Relaxed point defects in Hf (P63/mmc)

Each is one defect in a periodic cell, named by the atoms that it adds and removes. Nearby atoms may have rearranged, and its site needn't be the most stable one. Unless it was free, the lattice is the bulk crystal's, which may come from another functional.

Nb in place of one Hf atom (Hf47Nb), relaxed in r2SCAN:
48
Lattice="0 0 10.0946 9.5946 5.5394 0 -9.5946 5.5394 0" pbc="T T T"
Nb 0 1.846 1.262
Hf -3.178 1.855 1.262
Hf 3.178 1.855 1.262
Hf -8.013 4.629 1.262
Hf -4.799 4.617 1.262
Hf -1.597 4.594 1.262
Hf 1.597 4.594 1.262
Hf 4.799 4.617 1.262
Hf 8.013 4.629 1.262
Hf -3.198 7.386 1.262
Hf 0 7.384 1.262
Hf 3.198 7.386 1.262
Hf -1.578 0.935 3.773
Hf 1.578 0.935 3.773
Hf -6.401 3.696 3.781
Hf -3.205 3.697 3.787
Hf 0 3.669 3.773
Hf 3.205 3.697 3.787
Hf 6.401 3.696 3.781
Hf -4.802 6.465 3.781
Hf -1.599 6.457 3.781
Hf 1.599 6.457 3.781
Hf 4.802 6.465 3.781
Hf 0 9.224 3.787
Hf -3.198 1.845 6.309
Hf 0 1.846 6.309
Hf 3.198 1.845 6.309
Hf -7.995 4.617 6.309
Hf -4.797 4.616 6.309
Hf -1.598 4.617 6.309
Hf 1.598 4.617 6.309
Hf 4.797 4.616 6.309
Hf 7.995 4.617 6.309
Hf -3.198 7.386 6.309
Hf 0 7.386 6.309
Hf 3.198 7.386 6.309
Hf -1.578 0.935 8.845
Hf 1.578 0.935 8.845
Hf -6.401 3.696 8.837
Hf -3.205 3.697 8.832
Hf 0 3.669 8.845
Hf 3.205 3.697 8.832
Hf 6.401 3.696 8.837
Hf -4.802 6.465 8.837
Hf -1.599 6.457 8.837
Hf 1.599 6.457 8.837
Hf 4.802 6.465 8.837
Hf 0 9.224 8.832
